Relaxed structures from a DFT study of acetic acid adsorbed on fluorinated α-Al2O3(0001), with 15.3 bridging F per nm²

They can include metastable forms and reference structures, such as a clean host or a free molecule. Learned potentials proposed many of the starting structures, and made any amorphous part.

A slab (Al42C2F42H4O44), relaxed in r2SCAN+rVV10 with the first 28 atoms held:
134
Lattice="12.5758 0 0 -6.2879 10.891 0 0 0 27" pbc="T T F"
F 10.91 0.639 5
F 1.387 1.123 5.001
F 3.873 1.349 5.001
F 6.419 2.195 5.001
F 9.472 2.679 5
F -0.618 2.905 5
F 1.928 3.751 5
F 4.981 4.235 5
F 7.466 4.461 5
F -2.563 5.307 5
F 0.489 5.791 5
F 2.975 6.017 5
F 5.521 6.863 5
F -4.002 7.347 5
F -1.516 7.573 5
F 1.03 8.419 5.001
F 4.082 8.903 5
F 6.568 9.129 5
F -3.462 9.975 5
F -0.409 10.459 5
F 2.077 10.684 5
Al 5.391 1.038 5.824
Al 0.899 2.593 5.824
Al 8.984 4.149 5.824
Al 4.492 5.705 5.824
Al 0.001 7.261 5.824
Al -4.49 8.817 5.824
Al 3.594 10.373 5.824
Al 2.696 0.519 6.153
Al 10.78 2.074 6.152
Al 6.288 3.63 6.153
Al 1.798 5.186 6.152
Al -2.694 6.743 6.152
Al 5.39 8.298 6.152
Al 0.899 9.854 6.153
O 4.28 0.076 7.066
O 6.779 0.556 7.066
O 9.605 0.924 7.066
O -0.212 1.632 7.066
O 2.286 2.112 7.066
O 5.113 2.48 7.067
O 7.874 3.188 7.066
O 10.372 3.668 7.066
O 0.622 4.036 7.065
O 3.382 4.744 7.066
O 5.88 5.224 7.065
O 8.707 5.592 7.065
O -1.11 6.3 7.065
O 1.388 6.78 7.066
O 4.215 7.148 7.065
O 6.975 7.856 7.065
O -3.102 8.336 7.066
O -0.276 8.703 7.066
O 2.483 9.412 7.066
O 4.982 9.891 7.066
O -4.767 10.259 7.066
Al 0.001 0 7.88
Al 8.085 1.556 7.882
Al 3.594 3.111 7.887
Al -0.898 4.668 7.879
Al 7.187 6.223 7.878
Al 2.696 7.78 7.881
Al -1.796 9.337 7.882
Al 5.39 1.039 8.427
Al 0.9 2.592 8.425
Al 8.983 4.148 8.426
Al 4.493 5.704 8.425
Al 0 7.263 8.425
Al -4.489 8.817 8.425
Al 3.594 10.373 8.426
O 8.363 0.112 9.242
O 11.189 0.481 9.242
O 1.112 0.96 9.242
O 3.87 1.669 9.242
O 6.701 2.038 9.239
O 9.199 2.517 9.242
O -0.62 3.224 9.243
O 2.205 3.593 9.241
O 4.705 4.075 9.243
O 7.463 4.78 9.242
O -2.286 5.15 9.242
O 0.212 5.628 9.239
O 2.972 6.338 9.239
O 5.8 6.707 9.24
O 8.3 7.185 9.242
O -1.519 7.892 9.242
O 1.308 8.262 9.243
O 3.807 8.741 9.242
O 6.566 9.447 9.241
O -3.184 9.818 9.242
O -0.683 10.296 9.242
Al 1.796 5.186 10.147
Al 2.696 0.521 10.164
Al 10.78 2.074 10.163
Al 6.288 3.628 10.165
Al -2.693 6.743 10.162
Al 5.391 8.299 10.156
Al 0.9 9.854 10.164
Al 0.002 0 10.476
Al 8.085 1.557 10.478
Al 3.599 3.111 10.49
Al -0.899 4.667 10.474
Al 7.188 6.222 10.471
Al 2.696 7.778 10.48
Al -1.795 9.337 10.477
F 7.058 0.401 11.31
F 9.601 1.242 11.311
F -0.485 1.467 11.311
F 2.56 1.958 11.31
F 5.12 2.786 11.296
F 7.606 3.029 11.308
F -1.924 3.513 11.312
F 0.617 4.359 11.312
F 3.102 4.592 11.297
F 6.157 5.073 11.311
F 8.7 5.912 11.312
F -1.383 6.135 11.311
F 1.66 6.622 11.306
F 4.216 7.462 11.306
F 6.702 7.691 11.31
F -2.824 8.18 11.311
F -0.281 9.021 11.311
F 2.211 9.246 11.312
F 5.262 9.733 11.311
F -4.773 10.576 11.31
F -2.282 10.804 11.311
H 5.593 7.02 13.638
H 2.527 5.426 13.695
O 4.378 4.109 13.843
O 3.242 6.044 13.906
C 4.373 5.305 13.993
H 6.467 5.57 14.221
C 5.56 6.16 14.306
H 5.466 6.544 15.323

A slab (Al42C2F42H4O44), relaxed in r2SCAN+rVV10 with the first 28 atoms held:
134
Lattice="12.5758 0 0 -6.2879 10.891 0 0 0 27" pbc="T T F"
F 10.91 0.639 5
F 1.387 1.123 5.001
F 3.873 1.349 5.001
F 6.419 2.195 5.001
F 9.472 2.679 5
F -0.618 2.905 5
F 1.928 3.751 5
F 4.981 4.235 5
F 7.466 4.461 5
F -2.563 5.307 5
F 0.489 5.791 5
F 2.975 6.017 5
F 5.521 6.863 5
F -4.002 7.347 5
F -1.516 7.573 5
F 1.03 8.419 5.001
F 4.082 8.903 5
F 6.568 9.129 5
F -3.462 9.975 5
F -0.409 10.459 5
F 2.077 10.684 5
Al 5.391 1.038 5.824
Al 0.899 2.593 5.824
Al 8.984 4.149 5.824
Al 4.492 5.705 5.824
Al 0.001 7.261 5.824
Al -4.49 8.817 5.824
Al 3.594 10.373 5.824
Al 2.696 0.518 6.153
Al 10.78 2.074 6.152
Al 6.289 3.631 6.152
Al 1.797 5.188 6.152
Al -2.694 6.742 6.152
Al 5.39 8.298 6.152
Al 0.9 9.854 6.153
O 4.28 0.077 7.066
O 6.778 0.557 7.066
O 9.605 0.924 7.065
O -0.211 1.632 7.066
O 2.287 2.112 7.067
O 5.113 2.48 7.066
O 7.873 3.188 7.066
O 10.371 3.668 7.065
O 0.622 4.035 7.066
O 3.381 4.743 7.065
O 5.88 5.223 7.065
O 8.706 5.591 7.065
O -1.111 6.3 7.064
O 1.389 6.78 7.067
O 4.215 7.147 7.067
O 6.976 7.856 7.064
O -3.102 8.336 7.066
O -0.276 8.704 7.066
O 2.484 9.411 7.068
O 4.982 9.891 7.066
O -4.767 10.26 7.066
Al 0.001 0 7.88
Al 8.086 1.555 7.881
Al 3.595 3.112 7.878
Al -0.898 4.669 7.88
Al 7.187 6.224 7.878
Al 2.695 7.78 7.892
Al -1.795 9.336 7.882
Al 5.391 1.037 8.425
Al 0.898 2.592 8.426
Al 8.984 4.149 8.425
Al 4.491 5.707 8.423
Al 0.002 7.263 8.426
Al -4.488 8.816 8.424
Al 3.592 10.371 8.427
O 8.36 0.117 9.239
O 11.188 0.481 9.242
O 1.112 0.961 9.243
O 3.87 1.669 9.242
O 6.695 2.041 9.241
O 9.196 2.518 9.242
O -0.622 3.222 9.241
O 2.207 3.595 9.244
O 4.705 4.074 9.242
O 7.463 4.78 9.243
O -2.286 5.149 9.242
O 0.21 5.626 9.235
O 2.973 6.335 9.242
O 5.804 6.705 9.234
O 8.301 7.184 9.241
O -1.519 7.892 9.242
O 1.308 8.261 9.245
O 3.806 8.74 9.245
O 6.567 9.448 9.239
O -3.184 9.818 9.242
O -0.685 10.297 9.241
Al 5.394 8.297 10.149
Al 2.695 0.517 10.163
Al 10.779 2.073 10.163
Al 6.289 3.631 10.16
Al 1.792 5.189 10.15
Al -2.692 6.742 10.163
Al 0.9 9.855 10.165
Al 8.083 1.557 10.476
Al 3.594 3.11 10.472
Al -0.897 4.665 10.475
Al 7.19 6.225 10.473
Al 2.691 7.782 10.504
Al -1.794 9.335 10.477
Al 6.286 10.889 10.476
F 7.05 0.407 11.308
F 9.598 1.244 11.311
F -0.488 1.465 11.313
F 2.566 1.959 11.312
F 5.106 2.805 11.313
F 7.597 3.028 11.31
F -1.925 3.511 11.312
F 0.621 4.346 11.303
F 3.117 4.587 11.318
F 6.15 5.075 11.309
F 8.702 5.909 11.311
F -1.382 6.134 11.309
F 1.648 6.612 11.292
F 4.231 7.435 11.283
F 6.705 7.693 11.306
F -2.824 8.18 11.311
F -0.28 9.023 11.31
F 2.214 9.266 11.302
F 5.26 9.728 11.307
F -4.775 10.578 11.312
F -2.283 10.804 11.311
H 4.101 5.825 12.989
O 2.866 7.627 13.715
O 4.412 6.004 13.889
C 3.722 7.066 14.355
C 4.167 7.444 15.733
H 5.196 7.804 15.688
H 3.522 8.223 16.126
H 4.16 6.572 16.385

A slab (Al42C2F42H4O44), relaxed in r2SCAN+rVV10 with the first 28 atoms held:
134
Lattice="12.5758 0 0 -6.2879 10.891 0 0 0 27" pbc="T T F"
F 10.91 0.639 5
F 1.387 1.123 5.001
F 3.873 1.349 5.001
F 6.419 2.195 5.001
F 9.472 2.679 5
F -0.618 2.905 5
F 1.928 3.751 5
F 4.981 4.235 5
F 7.466 4.461 5
F -2.563 5.307 5
F 0.489 5.791 5
F 2.975 6.017 5
F 5.521 6.863 5
F -4.002 7.347 5
F -1.516 7.573 5
F 1.03 8.419 5.001
F 4.082 8.903 5
F 6.568 9.129 5
F -3.462 9.975 5
F -0.409 10.459 5
F 2.077 10.684 5
Al 5.391 1.038 5.824
Al 0.899 2.593 5.824
Al 8.984 4.149 5.824
Al 4.492 5.705 5.824
Al 0.001 7.261 5.824
Al -4.49 8.817 5.824
Al 3.594 10.373 5.824
Al 2.696 0.519 6.153
Al 10.78 2.074 6.152
Al 6.289 3.631 6.153
Al 1.797 5.187 6.152
Al -2.694 6.742 6.152
Al 5.39 8.298 6.152
Al 0.9 9.854 6.153
O 4.28 0.077 7.066
O 6.778 0.557 7.066
O 9.605 0.924 7.065
O -0.212 1.632 7.066
O 2.287 2.111 7.066
O 5.113 2.48 7.066
O 7.873 3.188 7.066
O 10.371 3.668 7.066
O 0.622 4.035 7.066
O 3.382 4.743 7.065
O 5.88 5.224 7.066
O 8.707 5.592 7.066
O -1.11 6.3 7.065
O 1.389 6.78 7.066
O 4.215 7.147 7.066
O 6.975 7.856 7.065
O -3.103 8.336 7.065
O -0.276 8.704 7.065
O 2.483 9.411 7.067
O 4.982 9.891 7.066
O -4.768 10.259 7.066
Al 0 -0.001 7.881
Al 8.086 1.556 7.882
Al 3.594 3.112 7.879
Al -0.898 4.668 7.881
Al 7.187 6.224 7.88
Al 2.696 7.78 7.887
Al -1.796 9.336 7.878
Al 5.391 1.038 8.426
Al 0.897 2.592 8.425
Al 8.983 4.149 8.425
Al 4.493 5.706 8.425
Al 0.002 7.262 8.425
Al -4.492 8.818 8.425
Al 3.593 10.372 8.427
O 8.36 0.116 9.239
O 11.188 0.483 9.242
O 1.113 0.961 9.242
O 3.871 1.668 9.242
O 6.696 2.04 9.242
O 9.197 2.518 9.242
O -0.621 3.225 9.243
O 2.207 3.593 9.239
O 4.705 4.074 9.243
O 7.464 4.781 9.242
O -2.286 5.15 9.242
O 0.213 5.627 9.239
O 2.974 6.336 9.241
O 5.8 6.706 9.241
O 8.299 7.186 9.241
O -1.52 7.892 9.24
O 1.306 8.26 9.243
O 3.807 8.739 9.242
O 6.565 9.448 9.242
O -3.184 9.818 9.242
O -0.684 10.296 9.242
Al 1.799 5.185 10.147
Al 2.695 0.519 10.162
Al 10.779 2.075 10.164
Al 6.29 3.631 10.163
Al -2.695 6.742 10.156
Al 5.389 8.298 10.164
Al 0.901 9.855 10.165
Al -0.001 0 10.477
Al 8.085 1.556 10.477
Al 3.595 3.111 10.474
Al -0.897 4.668 10.479
Al 7.187 6.224 10.476
Al 2.694 7.784 10.49
Al -1.795 9.337 10.471
F 7.05 0.404 11.308
F 9.6 1.244 11.31
F -0.485 1.469 11.311
F 2.566 1.958 11.312
F 5.108 2.8 11.312
F 7.599 3.025 11.311
F -1.925 3.514 11.312
F 0.623 4.35 11.306
F 3.104 4.578 11.312
F 6.159 5.069 11.311
F 8.703 5.914 11.311
F -1.382 6.143 11.306
F 1.66 6.613 11.297
F 4.212 7.461 11.31
F 6.703 7.693 11.31
F -2.824 8.182 11.311
F -0.284 9.019 11.311
F 2.215 9.264 11.296
F 5.26 9.735 11.31
F -4.773 10.579 11.311
F -2.282 10.802 11.313
H -1.678 7.564 13.637
H 1.228 5.694 13.694
O 1.451 7.954 13.844
O 0.336 6.007 13.906
C 0.416 7.356 13.993
H -0.854 9.043 14.221
C -0.916 7.962 14.306
H -1.204 7.69 15.322

A slab (Al42C2F42H4O44), relaxed in r2SCAN+rVV10 with the first 28 atoms held:
134
Lattice="12.5758 0 0 -6.2879 10.891 0 0 0 27" pbc="T T F"
F 10.91 0.639 5
F 1.387 1.123 5.001
F 3.873 1.349 5.001
F 6.419 2.195 5.001
F 9.472 2.679 5
F -0.618 2.905 5
F 1.928 3.751 5
F 4.981 4.235 5
F 7.466 4.461 5
F -2.563 5.307 5
F 0.489 5.791 5
F 2.975 6.017 5
F 5.521 6.863 5
F -4.002 7.347 5
F -1.516 7.573 5
F 1.03 8.419 5.001
F 4.082 8.903 5
F 6.568 9.129 5
F -3.462 9.975 5
F -0.409 10.459 5
F 2.077 10.684 5
Al 5.391 1.038 5.824
Al 0.899 2.593 5.824
Al 8.984 4.149 5.824
Al 4.492 5.705 5.824
Al 0.001 7.261 5.824
Al -4.49 8.817 5.824
Al 3.594 10.373 5.824
Al 2.696 0.519 6.153
Al 10.779 2.074 6.152
Al 6.289 3.63 6.153
Al 1.797 5.186 6.152
Al -2.694 6.742 6.152
Al 5.39 8.298 6.152
Al 0.899 9.855 6.153
O 4.279 0.076 7.066
O 6.779 0.557 7.067
O 9.604 0.924 7.067
O -0.211 1.632 7.065
O 2.287 2.112 7.066
O 5.114 2.48 7.066
O 7.873 3.188 7.067
O 10.372 3.668 7.066
O 0.622 4.036 7.066
O 3.381 4.744 7.066
O 5.88 5.224 7.065
O 8.707 5.592 7.065
O -1.11 6.299 7.065
O 1.389 6.779 7.066
O 4.215 7.148 7.066
O 6.975 7.856 7.066
O -3.103 8.336 7.066
O -0.276 8.703 7.066
O 2.483 9.411 7.066
O 4.982 9.891 7.065
O -4.768 10.259 7.066
Al 0 0 7.878
Al 8.085 1.556 7.89
Al 3.595 3.112 7.881
Al -0.898 4.668 7.879
Al 7.187 6.223 7.878
Al 2.695 7.78 7.881
Al -1.795 9.336 7.881
Al 5.392 1.037 8.427
Al 0.901 2.593 8.425
Al 8.982 4.147 8.425
Al 4.491 5.706 8.425
Al 0.001 7.261 8.425
Al -4.49 8.817 8.425
Al 3.592 10.373 8.425
O 8.362 0.113 9.243
O 11.192 0.482 9.238
O 1.114 0.962 9.242
O 3.872 1.669 9.242
O 6.697 2.038 9.243
O 9.196 2.516 9.242
O -0.62 3.224 9.241
O 2.207 3.594 9.242
O 4.706 4.074 9.241
O 7.462 4.784 9.238
O -2.286 5.149 9.241
O 0.214 5.629 9.243
O 2.972 6.336 9.242
O 5.798 6.708 9.241
O 8.299 7.185 9.242
O -1.52 7.89 9.241
O 1.308 8.261 9.241
O 3.808 8.741 9.242
O 6.565 9.448 9.242
O -3.185 9.817 9.242
O -0.686 10.293 9.239
Al 2.698 0.519 10.164
Al 10.78 2.074 10.153
Al 6.29 3.631 10.158
Al 1.798 5.186 10.164
Al -2.694 6.742 10.159
Al 5.389 8.3 10.162
Al 0.898 9.854 10.164
Al 0.003 0.002 10.471
Al 8.081 1.552 10.497
Al 3.597 3.112 10.478
Al -0.897 4.666 10.474
Al 7.184 6.226 10.471
Al 2.694 7.78 10.476
Al -1.795 9.334 10.477
F 7.039 0.395 11.299
F 9.613 1.231 11.298
F -0.486 1.467 11.311
F 2.567 1.957 11.311
F 5.113 2.803 11.309
F 7.611 3.046 11.294
F -1.932 3.512 11.307
F 0.616 4.353 11.311
F 3.109 4.58 11.312
F 6.159 5.072 11.311
F 8.698 5.91 11.311
F -1.389 6.13 11.315
F 1.667 6.624 11.311
F 4.21 7.469 11.312
F 6.701 7.693 11.311
F -2.825 8.177 11.31
F -0.282 9.013 11.307
F 2.21 9.248 11.311
F 5.262 9.74 11.313
F -4.773 10.579 11.312
F -2.282 10.802 11.311
H 9.215 4.515 13.469
O 8.162 1.621 13.767
H 10.392 1.271 13.993
C 8.967 2.481 14.025
H 7.605 4.108 14.118
O 10.286 2.218 14.164
C 8.672 3.934 14.217
H 9.023 4.26 15.197

A slab (Al42F42O42), relaxed in r2SCAN+rVV10 with the first 28 atoms held:
126
Lattice="12.5758 0 0 -6.2879 10.891 0 0 0 23" pbc="T T F"
F 10.91 0.639 5
F 1.387 1.123 5.001
F 3.873 1.349 5.001
F 6.419 2.195 5.001
F 9.472 2.679 5
F -0.618 2.905 5
F 1.928 3.751 5
F 4.981 4.235 5
F 7.466 4.461 5
F -2.563 5.307 5
F 0.489 5.791 5
F 2.975 6.017 5
F 5.521 6.863 5
F -4.002 7.347 5
F -1.516 7.573 5
F 1.03 8.419 5.001
F 4.082 8.903 5
F 6.568 9.129 5
F -3.462 9.975 5
F -0.409 10.459 5
F 2.077 10.684 5
Al 5.391 1.038 5.824
Al 0.899 2.593 5.824
Al 8.984 4.149 5.824
Al 4.492 5.705 5.824
Al 0.001 7.261 5.824
Al -4.49 8.817 5.824
Al 3.594 10.373 5.824
Al 2.696 0.519 6.153
Al 10.78 2.075 6.152
Al 6.289 3.631 6.152
Al 1.797 5.186 6.152
Al -2.694 6.742 6.152
Al 5.391 8.298 6.152
Al 0.899 9.854 6.152
O 4.28 0.076 7.066
O 6.778 0.556 7.066
O 9.605 0.924 7.066
O -0.212 1.632 7.066
O 2.287 2.112 7.066
O 5.114 2.48 7.066
O 7.873 3.188 7.066
O 10.371 3.668 7.066
O 0.622 4.036 7.066
O 3.381 4.744 7.066
O 5.88 5.224 7.066
O 8.707 5.592 7.066
O -1.11 6.3 7.066
O 1.389 6.779 7.066
O 4.215 7.147 7.066
O 6.975 7.856 7.066
O -3.103 8.335 7.066
O -0.276 8.704 7.066
O 2.483 9.412 7.066
O 4.982 9.891 7.066
O -4.767 10.259 7.066
Al 0.001 0 7.881
Al 8.085 1.556 7.881
Al 3.594 3.112 7.881
Al -0.897 4.668 7.881
Al 7.187 6.224 7.881
Al 2.696 7.78 7.881
Al -1.796 9.335 7.881
Al 5.39 1.037 8.426
Al 0.899 2.593 8.426
Al 8.983 4.149 8.425
Al 4.492 5.705 8.426
Al 0.001 7.261 8.426
Al -4.491 8.817 8.425
Al 3.594 10.373 8.425
O 8.362 0.113 9.242
O 11.188 0.483 9.242
O 1.113 0.961 9.242
O 3.87 1.669 9.242
O 6.697 2.039 9.242
O 9.197 2.517 9.242
O -0.621 3.224 9.241
O 2.206 3.594 9.242
O 4.706 4.073 9.242
O 7.463 4.78 9.241
O -2.286 5.15 9.241
O 0.214 5.629 9.242
O 2.972 6.336 9.242
O 5.799 6.706 9.242
O 8.299 7.185 9.241
O -1.519 7.892 9.242
O 1.308 8.262 9.242
O 3.807 8.741 9.242
O 6.565 9.448 9.242
O -3.184 9.818 9.242
O -0.684 10.296 9.242
Al 2.696 0.519 10.163
Al 10.78 2.075 10.163
Al 6.289 3.631 10.163
Al 1.798 5.186 10.164
Al -2.694 6.742 10.163
Al 5.391 8.298 10.163
Al 0.899 9.854 10.163
Al 0.001 0 10.476
Al 8.085 1.556 10.476
Al 3.594 3.112 10.475
Al -0.897 4.668 10.476
Al 7.187 6.224 10.476
Al 2.696 7.78 10.476
Al -1.796 9.335 10.476
F 7.057 0.401 11.311
F 9.6 1.243 11.311
F -0.485 1.469 11.31
F 2.565 1.957 11.311
F 5.108 2.798 11.311
F 7.599 3.025 11.311
F -1.926 3.513 11.31
F 0.617 4.354 11.31
F 3.108 4.58 11.311
F 6.158 5.069 11.31
F 8.701 5.91 11.31
F -1.383 6.136 11.31
F 1.667 6.625 11.311
F 4.21 7.466 11.311
F 6.701 7.692 11.31
F -2.824 8.181 11.31
F -0.281 9.022 11.311
F 2.21 9.248 11.31
F 5.26 9.736 11.311
F -4.772 10.578 11.311
F -2.281 10.804 11.311
